Relaxed structures: Im-3m Ta(110) on P-31m CdAs2O6(10-12)

6 cells of Ta(110) on 1 of CdAs2O6(10-12), with [1-10] along [1-210]; the film is strained by +4.0% and −1.8% in the plane and −0.6% along its normal. The learned potential PET-MAD placed the film on the substrate, for up to three pairs of terminations. DFT then relaxed up to 6 Å on each side of the interface, with the rest of the substrate held and the rest of the film rigid, and the same atoms of each slab alone.

The interface (As18Cd9O54Ta30), relaxed in r2SCAN+rVV10:
111
Lattice="4.8442 0 0 0 9.7049 0 0 0 43.2" pbc="T T F"
O 0.499 5.214 6.945
O 4.348 2.296 6.953
As 0.313 3.595 7.636
O 3.324 6.841 7.663
Cd 4.793 0.381 7.985
O 0.885 7.805 8.146
O 1.753 3.002 8.183
As 4.802 6.199 8.451
O 4.262 4.431 8.921
O 2.994 9.188 8.988
As 2.412 7.415 9.117
O 1.482 5.883 9.44
O 0.923 0.786 9.907
O 3.921 6.787 9.975
Cd 2.414 3.832 10.066
O 3.363 1.659 10.409
As 2.439 0.091 10.658
O 1.811 8.102 10.75
O 0.616 3.014 11.234
As 0.011 1.291 11.407
O 3.948 9.41 11.629
O 3.337 4.391 12.008
Cd 0.005 7.334 12.024
O 1.532 0.62 12.178
O 0.91 5.279 12.526
As 0 3.71 12.796
O 4.242 1.986 12.978
O 3.025 6.642 13.317
As 2.422 4.919 13.499
O 1.512 3.349 13.77
O 0.91 8.004 14.109
Cd 2.422 1.275 14.202
O 3.934 4.251 14.294
O 3.332 8.906 14.634
As 2.422 7.337 14.905
O 1.82 5.613 15.086
O 0.602 0.564 15.426
As 0 8.546 15.607
O 3.934 6.976 15.878
O 3.332 1.926 16.218
Cd 0 4.902 16.31
O 1.512 7.878 16.403
O 0.91 2.828 16.742
As 0 1.258 17.013
O 4.242 9.24 17.195
O 3.025 4.191 17.534
As 2.422 2.467 17.716
O 1.512 0.898 17.987
O 0.91 5.553 18.326
Cd 2.422 8.529 18.419
O 3.934 1.8 18.511
O 3.332 6.455 18.85
As 2.422 4.886 19.121
O 1.82 3.162 19.303
O 0.602 7.818 19.642
As 0 6.095 19.824
O 3.934 4.525 20.095
O 3.32 9.217 20.402
Cd 4.835 2.472 20.508
O 1.514 5.437 20.62
O 0.896 0.397 20.946
As 4.827 8.515 21.193
O 4.199 6.817 21.383
O 3.061 1.74 21.809
As 2.4 0.03 21.901
O 1.489 8.174 22.197
O 0.892 2.975 22.571
O 3.905 9.051 22.669
Cd 2.49 6.149 22.795
O 3.309 3.996 23.107
As 2.425 2.414 23.389
O 1.823 0.688 23.532
O 0.595 5.404 23.626
As 0.072 3.848 23.939
O 3.855 2.088 24.483
Cd 4.76 0.016 24.577
O 1.52 3.025 24.881
As 4.146 7.18 25.227
O 4.362 4.082 25.782
O 1.91 5.458 26.051
O 1.863 8.905 26.056
Ta 3.59 2.308 26.786
Ta 1.183 3.852 27.031
Ta 1.285 7.15 26.958
Ta 3.629 5.478 27.133
Ta 1.129 0.685 27.168
Ta 3.609 8.851 27.184
Ta 3.395 0.763 29.372
Ta 0.96 2.334 29.44
Ta 3.379 3.9 29.351
Ta 0.96 5.549 29.394
Ta 3.391 7.177 29.393
Ta 0.968 8.803 29.421
Ta 0.867 0.706 31.666
Ta 3.289 2.323 31.666
Ta 0.867 3.941 31.666
Ta 3.289 5.558 31.666
Ta 0.867 7.176 31.666
Ta 3.289 8.793 31.666
Ta 3.291 0.705 34.012
Ta 0.869 2.322 34.012
Ta 3.291 3.94 34.012
Ta 0.869 5.557 34.012
Ta 3.291 7.175 34.012
Ta 0.869 8.792 34.012
Ta 0.874 0.702 36.207
Ta 3.296 2.32 36.207
Ta 0.874 3.937 36.207
Ta 3.296 5.555 36.207
Ta 0.874 7.172 36.207
Ta 3.296 8.79 36.207

The strained slab of Im-3m Ta(110) alone (Ta30), relaxed in r2SCAN+rVV10:
30
Lattice="4.8442 0 0 0 9.7049 0 0 0 22.4" pbc="T T F"
Ta 1.009 0.664 6.714
Ta 3.432 2.281 6.714
Ta 1.009 3.899 6.714
Ta 3.431 5.516 6.714
Ta 1.009 7.134 6.714
Ta 3.432 8.751 6.714
Ta 3.432 0.664 8.923
Ta 1.01 2.281 8.923
Ta 3.432 3.899 8.923
Ta 1.01 5.516 8.923
Ta 3.432 7.134 8.923
Ta 1.01 8.751 8.923
Ta 1.011 0.664 11.201
Ta 3.433 2.281 11.201
Ta 1.011 3.899 11.201
Ta 3.433 5.516 11.201
Ta 1.011 7.134 11.201
Ta 3.433 8.751 11.201
Ta 3.434 0.663 13.547
Ta 1.012 2.28 13.547
Ta 3.434 3.898 13.547
Ta 1.012 5.515 13.547
Ta 3.434 7.133 13.547
Ta 1.012 8.75 13.547
Ta 1.018 0.66 15.742
Ta 3.44 2.278 15.742
Ta 1.018 3.895 15.742
Ta 3.44 5.513 15.742
Ta 1.018 7.13 15.742
Ta 3.44 8.748 15.742
